Relaxed structures: amorphous Ge13Sb9Te71Se7

A learned potential made each cell by melting and quenching, and DFT then relaxed it at 0 K.

A cell of the glass, with its volume free (Ge13Sb8Se7Te69), relaxed in r2SCAN+rVV10:
97
Lattice="15.0302 0 0 0 15.0302 0 0 0 15.0302" pbc="T T T"
Te 3.855 11.616 0.064
Sb 5.851 3.606 0.274
Te 14.585 3.896 0.45
Te 10.201 2.156 0.506
Te 7.265 14.22 0.467
Ge 13.339 12.609 0.939
Te 1.851 9.742 0.977
Te 7.825 7.394 1.182
Te 2.576 5.739 1.511
Te 14.335 14.957 1.521
Te 11.138 5.866 1.575
Se 14.74 7.657 1.628
Te 4.18 1.591 1.687
Ge 12.233 3.486 1.7
Te 12.507 8.997 1.744
Te 6.274 11.159 1.659
Sb 3.95 8.167 2.088
Sb 6.061 14.914 3.032
Te 8.256 3.13 3.092
Te 13.315 11.263 3.183
Te 10.461 14.398 3.24
Te 9.751 10.509 3.346
Te 4.12 12.962 3.256
Te 5.348 5.338 3.642
Te 7.471 9.051 3.891
Ge 4.082 2.978 3.989
Se 1.717 2.792 4.059
Te 12.626 2.772 4.146
Te 14.897 13.978 4.087
Ge 10.186 1.758 4.306
Te 1.108 9.967 4.504
Te 3.249 8.174 4.844
Ge 9.699 12.592 4.993
Te 0.18 6.242 5.079
Te 8.814 6.815 5.235
Sb 12.405 6.105 5.293
Ge 7.387 2.998 5.591
Te 12.253 8.867 5.882
Se 7.505 12.83 5.863
Sb 12.747 14.592 5.918
Te 5.179 1.548 5.982
Ge 1.121 4.047 6.025
Te 6.568 5.51 6.318
Se 11.457 12.406 6.58
Te 9.473 1.99 6.822
Te 3.651 12.622 6.819
Sb 1.559 0.362 6.939
Te 14.868 9.575 7.029
Te 14.628 2.417 7.35
Te 3.3 4.313 7.535
Te 11.96 4.989 7.862
Te 14.59 13.635 7.88
Te 8.096 9.5 8.045
Te 2.508 10.43 8.159
Te 8.209 12.231 8.335
Te 6.584 0.158 8.492
Te 10.92 8.91 8.757
Te 8.457 5.725 9.027
Te 4.826 7.971 8.972
Te 2.487 6.436 9.1
Te 2.653 0.829 9.519
Te 13.986 5.813 9.54
Sb 4.336 13.562 9.477
Te 11.731 0.49 9.584
Te 13.586 8.544 9.934
Te 5.911 2.432 9.972
Te 8.586 3.145 10.229
Te 1.741 11.999 10.572
Te 6.431 6.548 10.715
Te 5.589 10.653 11.048
Te 12.226 12.113 10.979
Sb 14.09 0.013 11.249
Te 9.65 0.22 11.313
Te 9.483 9.094 11.277
Te 0.324 2.592 11.441
Te 9.477 12.251 11.395
Te 1.535 9.424 11.751
Te 11.69 4.673 12.364
Te 4.311 14.699 12.589
Te 0.788 6.431 12.739
Te 6.343 12.687 12.808
Ge 3.894 9.794 12.911
Ge 13.531 2.971 13.207
Te 4.014 3.717 13.174
Te 1.883 13.482 13.242
Te 11.296 8.681 13.359
Ge 12.257 11.121 13.386
Te 12.632 0.566 13.63
Se 4.747 7.643 13.685
Te 7.937 5.662 13.827
Te 7.444 1.602 13.989
Ge 3.013 6 13.973
Se 14.495 11.433 14.215
Ge 10.199 4.597 14.498
Ge 13.74 6.465 14.65
Te 7.823 9.751 14.747
Se 11.139 12.511 14.998

A cell of the glass, with its volume free (Ge13Sb10Se7Te72), relaxed in r2SCAN+rVV10:
102
Lattice="15.3448 0 0 0 15.3448 0 0 0 15.3448" pbc="T T T"
Te 12.192 9.153 0.544
Te 5.964 5.322 0.701
Te 10.489 4.949 0.791
Te 7.016 14.644 0.759
Te 13.678 14.968 0.846
Te 12.266 2.748 0.91
Te 1.068 14.588 1.025
Te 10.068 1.05 1.148
Te 0.911 11.83 1.268
Te 4.524 13.977 1.685
Te 13.456 6.873 1.797
Te 4.211 9.442 1.802
Te 10.962 12.297 1.852
Te 0.222 3.607 2.1
Te 0.552 8.232 2.066
Te 2.846 4.124 2.926
Te 7.768 2.763 3.011
Te 9.158 10.529 3.336
Sb 5.157 11.771 3.387
Te 10.089 14.603 3.358
Te 9.033 6.506 3.637
Sb 11.588 8.825 3.796
Te 13.223 11.167 4.123
Te 2.521 11.885 4.43
Se 11.837 4.141 4.512
Te 5.965 4.328 4.601
Ge 0.609 8.222 4.714
Te 12.831 0.226 4.873
Ge 2.116 5.449 5.093
Se 2.949 7.764 5.131
Te 7.554 8.333 5.117
Te 8.714 1.4 5.287
Te 8.699 12.463 5.362
Te 14.934 5.938 5.487
Ge 11.236 2.155 5.64
Te 5.612 14.309 5.615
Sb 4.332 2.313 5.736
Ge 10.482 5.758 5.667
Te 15.115 1.548 5.982
Te 14.903 10.133 6.142
Se 5.503 10.239 6.312
Sb 2.895 13.968 6.336
Te 11.957 7.785 6.443
Sb 11.039 12.891 7.117
Te 2.805 4.17 7.224
Sb 6.73 6.278 7.239
Ge 3.117 10.128 7.178
Te 9.13 4.846 7.693
Sb 6.341 12.301 7.664
Te 9.037 14.683 7.867
Te 5.84 1.616 8.023
Te 11.515 2.537 8.187
Sb 14.315 2.89 8.295
Te 9.884 10.521 8.267
Te 15.222 13.259 8.254
Te 3.608 12.504 8.705
Te 0.71 7.159 8.924
Te 3.757 8.132 9.043
Se 2.526 1.034 9.249
Te 5.782 4.104 9.334
Te 13.281 6.709 9.473
Te 12.69 10.504 9.623
Te 6.914 7.774 9.711
Te 12.461 13.378 9.893
Ge 0.709 15.008 9.998
Te 0.2 10.971 10.141
Te 13.966 1.071 10.526
Te 9.537 7.886 10.693
Te 6.498 10.988 10.716
Te 7.99 2.949 10.904
Te 9.734 14.006 10.902
Sb 9.454 10.791 11.039
Sb 3.323 9.63 11.383
Ge 3.343 0.592 11.488
Te 14.272 4.999 11.455
Te 0.668 8.335 11.517
Te 5.878 15.338 11.741
Te 11.982 3.402 11.998
Te 1.749 14.015 12.166
Te 3.497 4.896 12.266
Ge 5.929 12.832 12.522
Te 8.003 5.388 12.641
Ge 2.793 2.455 13.086
Te 5.045 8.171 13.168
Te 9.52 1.732 13.278
Se 0.423 2.582 13.453
Te 13.348 14.437 13.501
Ge 10.131 4.223 13.663
Te 10.634 8.305 13.737
Te 13.056 11.676 13.752
Se 4.058 12.031 13.81
Te 10.075 13.42 13.78
Te 0.387 11.005 14.021
Te 6.265 3.401 14.157
Te 13.974 6.098 14.225
Ge 7.598 12.839 14.319
Te 2.737 5.94 14.689
Ge 5.188 10.185 14.877
Ge 0.546 4.454 14.978
Te 8.198 7.135 15.079
Se 7.497 10.649 15.227
Te 3.929 1.959 15.335

A cell of the glass, with its volume free (Ge13Sb8Se7Te70), relaxed in r2SCAN+rVV10:
98
Lattice="15.1829 0 0 0 15.1829 0 0 0 15.1829" pbc="T T T"
Te 13.388 2.554 0.108
Te 10.862 6.297 0.343
Ge 1.183 13.148 0.543
Ge 4.082 5.243 0.595
Te 8.999 2.4 0.678
Te 3.708 12.728 0.898
Ge 13.392 0.164 1.133
Ge 1.068 8.687 1.178
Te 10.576 10.846 1.299
Te 14.759 10.953 1.252
Ge 8.496 9.276 1.658
Sb 6.273 0.772 1.85
Te 2.552 3.555 1.868
Te 0.293 5.103 2.066
Ge 4.446 9.17 2.16
Te 0.491 14.957 2.29
Te 5.316 6.728 2.41
Te 6.49 10.901 2.35
Te 10.726 2.758 2.975
Te 4.034 14.489 3.035
Te 11.606 0.082 3.076
Te 8.884 7.073 3.06
Se 1.315 7.281 3.094
Te 6.414 3.087 3.557
Te 8.148 14.602 3.611
Te 11.175 12.032 3.699
Se 12.822 6.532 3.75
Se 2.803 9.891 3.786
Ge 8.541 1.915 4.509
Te 6.515 9.137 5.043
Te 13.21 10.51 5.019
Sb 10.876 7.687 5.086
Sb 4.548 11.278 5.311
Te 3.191 1.592 5.528
Te 14.604 1.779 5.646
Te 0.954 5.04 5.752
Ge 13.56 5.518 5.765
Te 1.594 12.962 6.038
Te 12.188 3.292 6.069
Te 9.625 5.349 6.072
Te 6.161 14.097 6.129
Te 13.175 14.655 6.172
Te 9.307 11.004 6.568
Te 6 6.965 6.799
Sb 2.791 7.828 6.822
Sb 8.829 14.402 7.03
Te 8.518 2.071 7.134
Te 4.255 3.46 7.238
Te 0.273 9.263 7.167
Ge 2.672 14.968 7.341
Te 12.006 11.504 7.424
Se 12.839 7.009 7.494
Te 4.192 10.146 7.919
Sb 1.725 4.303 8.449
Sb 1.573 11.427 8.421
Te 4.743 14.028 8.63
Ge 14.026 14.705 8.654
Te 7.762 7.728 8.796
Sb 11.345 5.312 8.863
Te 8.059 10.867 9.027
Te 1.088 0.751 9.221
Se 2.704 6.649 9.155
Te 8.221 13.736 9.739
Te 11.887 0.704 9.771
Te 13.891 4.038 9.78
Te 6.566 2.067 10.002
Te 14.093 12.514 10.023
Te 11.103 13.194 10.192
Se 10.691 7.421 10.338
Te 6.36 4.779 10.692
Te 14.88 7.686 10.767
Te 6.356 7.981 11.255
Te 3.915 9.215 11.263
Te 3.536 1.902 11.526
Te 2.824 13.277 11.533
Ge 12.485 7.673 11.883
Te 0.513 4.61 11.968
Te 0.732 9.981 12.022
Te 10.218 3.371 12.101
Te 8.165 1.314 12.188
Te 5.07 11.859 12.28
Ge 4.612 4.063 12.526
Te 12.408 1.738 12.654
Te 1.261 2.219 13.139
Te 11.918 9.923 13.103
Te 0.322 13.258 13.22
Te 5.798 14.591 13.213
Te 12.509 5.56 13.419
Te 3.246 6.151 13.44
Ge 14.297 9.67 14.098
Te 8.392 6.216 14.339
Te 7.945 8.939 14.282
Te 9.89 0.055 14.688
Te 12.851 13.356 14.74
Te 5.796 3.51 14.824
Se 14.739 7.481 14.948
Te 3.242 9.29 15.031
Te 7.709 13.52 14.977

A cell of the glass, with its volume free (Ge13Sb10Se7Te72), relaxed in r2SCAN+rVV10:
102
Lattice="15.2304 0 0 0 15.2304 0 0 0 15.2304" pbc="T T T"
Te 8.359 7.476 0.089
Te 1.053 7.821 0.165
Se 10.101 11.398 0.16
Te 1.058 14.808 0.156
Ge 10.44 9.035 0.434
Te 2.657 10.568 0.538
Sb 5.252 3.234 0.62
Ge 8.606 1.581 0.732
Te 5.301 9.454 0.695
Te 13.763 0.855 0.779
Te 14.772 11.579 0.837
Te 6.136 12.157 1.017
Te 10.842 4.731 1.111
Te 14.253 8.997 1.891
Ge 8.592 11.79 1.966
Te 6.591 0.718 2.143
Te 2.582 2.653 2.146
Te 13.422 5.129 2.14
Te 10.721 2.149 2.176
Sb 3.199 7.133 2.183
Te 2.152 14.309 2.698
Te 11.075 8.723 2.93
Te 9.265 14.037 3.235
Te 6.368 3.62 3.287
Te 1.734 4.987 3.33
Sb 0.09 12.566 3.476
Te 11.85 12.998 3.558
Te 5.874 6.501 3.718
Te 8.55 9.808 3.659
Te 5.468 10.96 4.254
Te 1.659 10.488 4.576
Te 5.927 13.575 4.933
Te 9.335 4.567 5.018
Te 14.831 7.045 5.036
Te 11.968 5.67 5.283
Te 14.363 0.206 5.45
Sb 4.28 5.231 5.661
Te 3.778 1.64 5.8
Te 15.203 2.908 5.929
Te 3.275 14.109 5.944
Te 14.753 9.605 6.107
Sb 8.009 7.01 6.184
Te 12.214 12.599 6.254
Se 11.46 1.73 6.502
Se 7.686 1.068 6.582
Te 5.641 9.444 6.612
Ge 12.853 3.67 6.792
Te 3.094 7.614 6.834
Ge 9.335 2.752 6.965
Te 10.687 10.392 6.981
Sb 9.49 14.338 7.099
Te 0.854 5.707 7.294
Se 0.776 14.858 7.337
Te 6.425 5.094 7.56
Te 8.181 11.817 7.644
Te 2.766 11.31 8.086
Te 4.422 2.431 8.35
Te 9.806 7.349 8.36
Te 0.222 12.422 8.491
Te 5.793 13.659 8.669
Se 13.037 4.536 8.974
Te 9.19 3.065 9.62
Te 2.423 4.271 9.566
Te 0.694 9.682 9.631
Sb 0.364 1.74 9.73
Sb 4.323 6.758 9.693
Te 13.112 0.334 9.77
Te 9.809 14.736 9.915
Te 13.034 8.625 10.041
Te 5.705 9.505 10.037
Te 11.931 11.264 9.997
Ge 9.142 5.638 10.193
Sb 4.315 12.025 10.506
Ge 12.145 2.817 10.565
Te 2.244 14.91 10.582
Ge 7.347 14.263 10.683
Te 0.4 5.965 11.292
Te 6.892 5.913 11.613
Te 9.328 9.669 11.617
Se 10.777 5.703 11.948
Te 6.42 1.119 12.01
Te 2.684 7.348 12.021
Ge 11.306 8.022 12.03
Te 1.368 10.433 12.245
Se 7.065 12.453 12.195
Te 14.665 2.843 12.264
Ge 3.818 0.648 12.44
Te 15.085 12.84 12.391
Te 12.489 11.96 12.656
Ge 7.624 8.147 12.899
Te 5.312 9.412 12.935
Sb 13.336 0.425 13.114
Te 10.813 1.752 13.055
Te 3.326 3.061 13.261
Te 3.787 13.75 13.929
Ge 6.576 14.117 14.035
Te 12.531 8.269 14.31
Te 9.471 14.898 14.369
Te 7.971 3.679 14.602
Te 14.845 5.265 14.927
Ge 1.042 2.59 15.023
Te 4.355 5.945 15.166

A cell of the glass, with its volume free (Ge13Sb8Se7Te70), relaxed in r2SCAN+rVV10:
98
Lattice="15.2493 0 0 0 15.2493 0 0 0 15.2493" pbc="T T T"
Ge 8.83 7.669 0.118
Te 4.708 10.278 0.094
Te 1.367 6.245 0.497
Te 8.228 0.801 0.603
Te 14.093 9.219 0.556
Sb 2.735 12.279 0.66
Te 12.814 6.649 0.759
Te 10.47 14.519 0.832
Te 11.769 3.008 1.008
Te 6.486 7.291 1.142
Te 6.908 4.601 1.504
Te 11.987 10.699 1.514
Te 14.319 13.15 1.648
Te 10.514 7.214 2.059
Te 3.835 2.258 2.186
Te 1.215 14.932 2.232
Te 7.004 12.929 2.412
Te 1.887 8.036 2.552
Te 8.839 10.889 2.699
Te 14.844 1.785 2.928
Sb 2.054 4.106 3.361
Te 8.935 3.026 3.725
Te 3.886 6.413 3.712
Te 4.834 11.402 3.651
Te 13.777 12.941 4.338
Te 11.858 4.432 4.397
Te 5.357 1.766 4.483
Te 7.102 4.98 4.511
Se 14.434 5.12 4.696
Te 11.2 13.838 4.687
Te 13.745 9.147 5.016
Se 2.734 9.929 5.099
Te 9.7 11.582 5.215
Te 3.645 15.038 5.409
Te 14.036 1.121 5.51
Te 6.604 9.142 5.581
Te 10.662 6.444 5.794
Te 2.426 3.027 5.948
Te 9.517 1.464 5.967
Te 5.298 12.911 5.973
Ge 4.197 8.843 6.616
Te 1.566 12.287 6.587
Sb 14.998 3.563 6.681
Te 3.663 6.242 6.745
Ge 14.949 10.474 6.901
Sb 13.601 7.332 7.238
Te 7.17 1.683 7.439
Te 7.307 4.609 7.509
Te 12.544 11.472 7.724
Te 7.621 7.84 7.846
Ge 9.965 4.973 7.872
Te 0.261 14.397 7.913
Te 11.503 2.946 8.325
Te 0.589 8.64 8.42
Te 11.641 8.851 8.703
Te 8.287 12.819 8.822
Te 4.265 9.996 8.97
Te 4.465 14.429 9.037
Te 4.435 1.954 9.463
Te 4.052 5.867 9.676
Ge 5.652 7.887 9.673
Te 14.903 5.631 9.877
Te 10.37 6.363 10.043
Te 14.74 2.016 10.175
Ge 12.106 12.244 10.228
Se 12.091 14.631 10.308
Te 0.693 13.253 10.487
Ge 6.456 13.575 10.499
Sb 12.374 4.27 10.722
Te 9.697 11.271 10.735
Te 7.799 3.925 11.254
Ge 14.213 15.002 11.357
Se 6.995 8.128 11.565
Ge 5.888 2.22 11.661
Sb 1.184 3.499 11.944
Te 13.746 11.127 11.876
Te 5.31 11.702 11.954
Te 14.638 7.282 12.137
Te 7.181 0.029 12.321
Te 1.68 8.711 12.384
Te 10.758 1.959 12.502
Ge 3.479 13.863 12.542
Te 11.662 9.405 12.642
Ge 6.86 5.977 12.902
Se 9.314 6.325 13.511
Se 1.652 12.447 13.549
Te 3.093 6.679 13.627
Te 10.352 13.326 13.553
Te 2.18 1.469 13.699
Te 4.535 3.018 13.739
Te 14.304 4.184 13.69
Te 14.367 15.122 13.957
Ge 12.851 2.05 14.072
Ge 10.652 10.914 14.478
Se 8.453 9.95 14.623
Sb 9.362 3.242 14.686
Sb 6.522 12.363 14.659
Te 4.537 14.37 15.187

A cell of the glass, with its volume free (Ge13Sb10Se7Te72), relaxed in r2SCAN+rVV10:
102
Lattice="15.2618 0 0 0 15.2618 0 0 0 15.2618" pbc="T T T"
Te 11.67 11.097 0.441
Te 0.866 5.861 0.542
Te 0.173 10.356 0.528
Te 3.004 2.839 0.566
Te 8.671 8.349 0.956
Se 9.123 4.263 1.444
Sb 6.593 13.431 1.505
Te 3.226 6.821 1.652
Sb 14.455 7.863 1.763
Te 7.671 0.757 2.026
Te 4.477 10.174 2.224
Sb 15.182 13.822 2.225
Te 11.929 14.457 2.173
Te 2.869 13.742 2.437
Ge 3.647 4.387 2.598
Te 12.1 1.93 2.844
Se 8.413 11.961 2.939
Te 12.409 10.276 2.988
Te 0.243 1.356 3.178
Se 5.943 4.081 3.217
Te 12.708 5.334 3.417
Te 2.276 10.968 3.623
Te 10.246 6.568 4.135
Te 2.893 0.757 4.158
Te 1.308 8.232 4.201
Sb 9.185 13.932 4.397
Te 6.237 15.194 4.606
Te 2.134 3.964 4.708
Se 8.881 2.981 4.798
Te 6.459 10.405 4.888
Se 14.849 13.229 4.991
Te 10.569 9.63 5.1
Ge 14.478 0.275 5.44
Ge 5.79 4.902 5.481
Te 14.325 9.247 5.457
Te 11.959 1.062 5.571
Te 3.521 6.157 5.763
Te 11.251 12.356 5.843
Te 13.304 4.206 5.869
Sb 4.338 12.024 5.96
Ge 7.547 1.646 6.159
Te 7.523 6.679 6.205
Sb 9.834 4.985 6.588
Te 4.553 9.306 6.715
Te 8.734 13.018 7.078
Te 5.594 2.978 7.242
Te 14.716 6.313 7.295
Te 0.679 1.14 7.394
Te 1.287 12.489 7.507
Ge 0.082 10.169 7.679
Se 8.899 0.736 7.968
Te 5.79 12.979 8.259
Te 9.435 9.461 8.353
Te 4.01 15.082 8.407
Te 13.579 2.457 8.599
Te 1.68 8.551 8.836
Te 12.839 13.837 8.842
Te 10.494 6.891 8.922
Te 13.041 10.458 9.039
Te 8.788 3.279 9.055
Te 2.393 3.934 9.208
Ge 15.155 4.596 9.18
Te 6.882 9.334 9.542
Te 2.337 11.505 9.988
Te 11.3 4.048 10.074
Sb 14.167 0.487 10.623
Te 13.301 8.135 10.558
Te 4.4 7.243 10.747
Te 8.93 12.715 10.731
Te 2.793 14.257 10.843
Ge 11.352 13.639 11.01
Te 7.416 14.997 10.982
Sb 14.753 11.859 11.45
Te 11.502 0.922 11.645
Te 14.301 5.256 11.565
Ge 2.589 3.977 11.814
Te 6.836 6.121 11.81
Te 4.811 2.646 11.911
Ge 7.646 8.734 12.015
Te 10.241 8.864 12.213
Te 5.006 11.669 12.181
Te 0.278 2.978 12.669
Te 14.785 9.306 12.657
Se 12.31 12.24 12.658
Te 2.738 6.435 12.797
Ge 6.38 13.736 13.036
Te 9.833 5.264 13.074
Te 1.268 12.939 13.549
Te 6.132 9.821 13.872
Te 5.835 5.886 14.461
Te 9.037 0.76 14.553
Te 8.298 12.842 14.57
Te 4.63 14.91 14.567
Sb 12.066 15.124 14.583
Te 15.227 15.139 14.581
Sb 5.542 2.367 14.69
Ge 10.012 3.193 14.761
Ge 10.806 8.79 14.795
Te 12.546 6.87 15.009
Te 2.738 9.708 15.036
Te 12.608 2.686 15.052
Ge 8.4 5.963 15.201
